Relaxed crystal structures

YThP2 (R-3m), relaxed in r2SCAN:
{"group": "R-3m", "cell": {"a": 4.094, "c": 19.916}, "sites": [["Y", "3a", 0, 0, 0], ["Th", "3b", 0, 0, 0.5], ["P", "6c", 0, 0, 0.2522]]}

ScZrP2 (R-3m), relaxed in r2SCAN:
{"group": "R-3m", "cell": {"a": 3.739, "c": 18.416}, "sites": [["Sc", "3a", 0, 0, 0], ["Zr", "3b", 0, 0, 0.5], ["P", "6c", 0, 0, 0.2504]]}

Y3ThP4 (Pm-3m), relaxed in r2SCAN:
{"group": "Pm-3m", "cell": {"a": 5.74}, "sites": [["Th", "1a", 0, 0, 0], ["Y", "3c", 0, 0.5, 0.5], ["P", "1b", 0.5, 0.5, 0.5], ["P", "3d", 0.5, 0, 0]]}

Y3ThP4 (I4/mmm), relaxed in r2SCAN:
{"group": "I4/mmm", "cell": {"a": 5.743, "c": 11.451}, "sites": [["Th", "2a", 0, 0, 0], ["Y", "2b", 0, 0, 0.5], ["Y", "4d", 0, 0.5, 0.25], ["P", "4c", 0, 0.5, 0], ["P", "4e", 0, 0, 0.2517]]}

Lu3ThP4 (Pm-3m), relaxed in r2SCAN:
{"group": "Pm-3m", "cell": {"a": 5.638}, "sites": [["Th", "1a", 0, 0, 0], ["Lu", "3c", 0, 0.5, 0.5], ["P", "1b", 0.5, 0.5, 0.5], ["P", "3d", 0.5, 0, 0]]}

Y3ThP4 (C2/m), relaxed in r2SCAN:
{"group": "C2/m", "cell": {"a": 13.424, "b": 4.062, "c": 7.014, "beta": 99.93}, "sites": [["Th", "2a", 0, 0, 0], ["Y", "2d", 0, 0.5, 0.5], ["Y", "4i", 0.2507, 0, 0.7465], ["P", "4i", 0.1255, 0, 0.3779], ["P", "4i", 0.3725, 0, 0.1274]]}
